Relaxed surfaces of Sc3AsTe2 (C2/m)

Miller indices refer to the conventional cell with roughly a = 6.9 Å, b = 12.0 Å, c = 7.0 Å, beta = 109.3°. A slab's termination, or an adsorbate's site, needn't be the most stable one. Unless it was free, the lattice is the bulk crystal's, which may come from another functional.

A (10-1) slab (8 As, 24 Sc and 16 Te atoms), relaxed in PBEsol:
48
Lattice="8.0699 0 0 0 11.9808 0 0 0 23.7648" pbc="T T F"
Te 6.073 5.99 7.217
Te 2.057 5.99 7.31
Te 2.041 1.938 7.461
As 6.084 1.984 7.527
Te 2.041 10.043 7.461
As 6.084 9.997 7.527
Sc 4.2 3.847 7.834
Sc 4.2 8.134 7.834
Sc 4.318 0 7.859
Sc 7.848 0 7.862
Sc 7.983 3.895 7.945
Sc 7.983 8.086 7.945
Sc 6.154 2.151 10.234
Sc 1.733 5.99 10.224
Sc 6.306 5.99 10.198
Sc 6.154 9.83 10.234
Sc 1.903 2.127 10.502
Sc 1.903 9.854 10.502
Te 4.028 0 10.624
Te 8.048 0 10.643
As 8.067 3.991 10.556
Te 4.027 4.1 10.599
Te 4.027 7.881 10.599
As 8.067 7.989 10.556
Te 2.007 5.99 13.122
Te 6.027 5.99 13.141
Te 6.028 1.891 13.166
As 1.988 1.999 13.208
As 1.988 9.982 13.208
Te 6.028 10.09 13.166
Sc 0.082 3.863 13.262
Sc 0.082 8.118 13.262
Sc 0.252 0 13.541
Sc 3.901 3.839 13.53
Sc 3.901 8.142 13.53
Sc 3.749 0 13.567
Sc 2.072 2.096 15.82
Sc 2.072 9.885 15.82
Sc 5.855 2.143 15.931
Sc 2.207 5.99 15.903
Sc 5.737 5.99 15.905
Sc 5.855 9.837 15.931
As 3.971 4.006 16.238
As 3.971 7.974 16.238
Te 8.014 4.053 16.303
Te 8.014 7.928 16.303
Te 3.982 0 16.548
Te 7.998 0 16.455

A (131) slab (8 As, 24 Sc and 16 Te atoms), relaxed in PBEsol:
48
Lattice="8.999 0 0 3.6753 10.7537 0 0 0 23.809" pbc="T T F"
Te 8.122 6.26 7.241
Te 4.535 4.448 7.32
Te 6.27 0.879 7.484
As 9.89 2.635 7.541
Te 11.682 8.054 7.496
As 6.315 9.863 7.55
Sc 3.371 1.675 7.843
Sc 10.75 5.143 7.847
Sc 0.166 0.068 7.882
Sc 8.807 9.003 7.893
Sc 7.363 3.532 7.969
Sc 5.475 7.315 7.966
Sc 9.711 2.775 10.247
Sc 4.743 4.587 10.249
Sc 7.951 6.168 10.217
Sc 6.341 9.655 10.257
Sc 6.351 1.08 10.524
Sc 2.968 8.012 10.517
Te 3.549 1.813 10.617
As 7.203 3.603 10.579
Te 1.84 5.384 10.617
As 5.469 7.142 10.575
Te 9.137 8.94 10.65
Te 0.028 0.017 10.669
Te 4.538 4.476 13.14
As 6.362 0.89 13.23
Te 1.017 2.681 13.192
Te 8.103 6.307 13.159
As 2.772 8.105 13.235
Te 6.401 9.863 13.192
Sc 7.214 3.413 13.285
Sc 5.273 7.235 13.292
Sc 3.854 1.718 13.562
Sc 10.899 5.592 13.552
Sc 9.289 9.079 13.592
Sc 12.497 10.66 13.56
Sc 6.202 0.961 15.84
Sc 2.767 7.932 15.843
Sc 4.4 4.425 15.927
Sc 8.433 6.243 15.916
Sc 1.195 2.818 15.966
Sc 6.49 10.104 15.962
As 3.675 1.858 16.268
Te 7.295 3.614 16.325
As 1.926 5.384 16.259
Te 5.559 7.193 16.313
Te 0.031 0.045 16.49
Te 9.118 8.987 16.568
